Relaxed structures: ZnS0.3125Se0.1875Te0.5/GaAs on In0.3125Ga0.6875As(110)

Each layer is strained to the substrate's lattice, and an alloy is one quasirandom cell.

Bulk ZnS0.3125Se0.1875Te0.5, strained in its (110) plane (5 S, 3 Se, 8 Te and 16 Zn atoms), relaxed in r2SCAN+rVV10:
32
Lattice="8.184 0 0 0 11.574 0 0 0 8.1708" pbc="T T T"
Zn 0.028 5.821 1.04
Zn 4.23 11.439 1.026
S 1.973 4.428 1.089
Se 6.181 4.416 1.055
Zn 4.02 5.637 1.116
Se 6.229 10.042 1.072
Te 1.999 10.06 1.051
Zn 8.09 0.074 1.181
Zn 1.878 2.921 2.912
Te 4.115 1.528 3.034
S 8.142 1.558 3.015
S 8.153 7.135 3.035
Se 4.124 7.152 3.029
Zn 6.217 8.494 2.978
Zn 6.283 3.026 3.107
Zn 1.971 8.401 3.06
Zn 0 0.187 4.916
S 6.221 4.424 5.047
Zn 4.27 5.716 4.994
Te 2.007 4.404 5.077
Zn 8.059 5.919 5.096
Te 1.966 10.052 5.068
Te 6.197 10.064 5.08
Zn 4.069 11.555 5.121
Zn 6.16 3.187 7.068
Zn 1.844 8.495 7.146
Te 4.124 1.547 7.193
Te 8.153 1.53 7.17
S 8.141 7.116 7.185
Te 4.118 7.161 7.169
Zn 2.026 3.088 7.345
Zn 6.323 8.604 7.259

A superlattice of the two layers (32 As, 32 Ga, 10 S, 6 Se, 16 Te and 32 Zn atoms), relaxed in r2SCAN:
128
Lattice="8.184 0 0 0 11.574 0 0 0 32.1372" pbc="T T T"
Zn 4.013 5.673 0.947
Zn 4.211 11.538 0.91
S 2.007 4.307 0.991
Se 6.163 4.332 1.045
Zn 0.057 5.759 1.016
Se 6.186 10.054 1.022
Zn 8.091 0.122 1.059
Te 2.019 10.075 1.069
Zn 1.891 2.863 2.872
Zn 6.209 8.444 2.908
Te 4.122 1.482 3.027
S 8.143 1.51 2.992
Se 4.124 7.08 2.965
S 8.141 7.064 3.029
Zn 1.967 8.321 3.023
Zn 6.28 2.974 3.129
Zn 0.001 0.125 4.878
Te 2.003 4.362 5.026
S 6.211 4.384 5.044
Zn 4.263 5.684 4.961
Te 1.963 9.982 5.033
Te 6.198 10.001 5.02
Zn 8.052 5.87 5.088
Zn 4.067 11.482 5.082
Zn 6.156 3.12 7.044
Te 8.153 1.468 7.131
Te 4.115 7.114 7.144
Zn 1.847 8.458 7.137
Te 4.122 1.478 7.154
S 8.143 7.076 7.165
Zn 6.321 8.56 7.209
Zn 2.028 3.024 7.281
S 1.974 4.364 9.196
Se 6.18 4.355 9.194
Zn 0.03 5.759 9.171
Te 2.001 10.01 9.217
Se 6.227 9.989 9.198
Zn 4.23 11.392 9.167
Zn 8.091 0.018 9.319
Zn 4.019 5.576 9.257
Zn 1.882 2.867 11.024
S 8.145 1.507 11.145
Zn 6.217 8.426 11.093
Te 4.118 1.473 11.184
Zn 6.285 2.974 11.25
Se 4.122 7.089 11.172
S 8.154 7.068 11.169
Zn 1.968 8.339 11.22
Zn 0.001 0.103 13.017
Zn 4.265 5.66 13.148
Te 2.003 4.351 13.18
S 6.221 4.369 13.19
Zn 8.061 5.871 13.245
Te 1.962 9.976 13.238
Te 6.208 9.984 13.187
Zn 4.077 11.451 13.233
Zn 6.159 3.156 15.237
Te 4.128 1.46 15.302
Te 8.16 1.455 15.269
S 8.156 7.139 15.331
Te 4.113 7.193 15.289
Zn 2.043 3.016 15.426
Zn 1.854 8.602 15.467
Zn 6.321 8.648 15.461
As 6.152 4.415 17.308
As 2.024 10.123 17.349
As 2.031 4.426 17.37
Ga 8.175 5.824 17.374
As 6.165 10.122 17.373
Ga 4.099 5.745 17.495
Ga 4.102 11.48 17.451
Ga 8.18 11.516 17.486
As 4.089 1.509 19.318
Ga 2.04 2.949 19.328
Ga 6.145 2.936 19.281
As 0.002 7.319 19.325
As 0.004 1.521 19.351
As 4.092 7.318 19.369
Ga 2.044 8.735 19.354
Ga 6.142 8.726 19.372
Ga 0 0.051 21.332
Ga 4.092 0.061 21.314
As 2.051 4.4 21.319
As 6.133 4.395 21.283
Ga 4.093 5.829 21.322
Ga 8.183 5.813 21.286
As 2.048 10.206 21.321
As 6.136 10.207 21.334
As -0.001 1.527 23.299
As 4.092 1.526 23.287
Ga 2.046 2.947 23.303
Ga 6.138 2.947 23.279
As 4.093 7.302 23.292
As 8.182 7.297 23.264
Ga 2.045 8.723 23.279
Ga 6.139 8.727 23.298
Ga 4.092 0.044 25.249
As 2.043 10.2 25.243
Ga 8.183 0.049 25.267
As 2.044 4.415 25.281
As 6.139 4.414 25.259
Ga 4.093 5.836 25.266
Ga 8.183 5.841 25.255
As 6.14 10.198 25.271
As 4.091 1.511 27.22
Ga 6.138 2.93 27.231
As 0 7.308 27.235
As 4.09 7.313 27.231
Ga 2.044 8.737 27.211
Ga 6.139 8.735 27.249
As -0.001 1.507 27.251
Ga 2.045 2.933 27.254
Ga 0.001 0.056 29.248
Ga 4.089 0.07 29.21
As 2.05 4.416 29.227
As 6.133 4.417 29.196
Ga 4.095 5.843 29.201
Ga 8.179 5.824 29.207
As 2.048 10.206 29.183
As 6.134 10.205 29.232
Ga 2.038 8.597 31.023
Ga 6.141 2.899 31.121
Ga 6.146 8.626 31.113
As 4.098 1.513 31.193
As 8.176 1.521 31.228
Ga 2.039 2.913 31.173
As 0.002 7.229 31.207
As 4.088 7.23 31.205
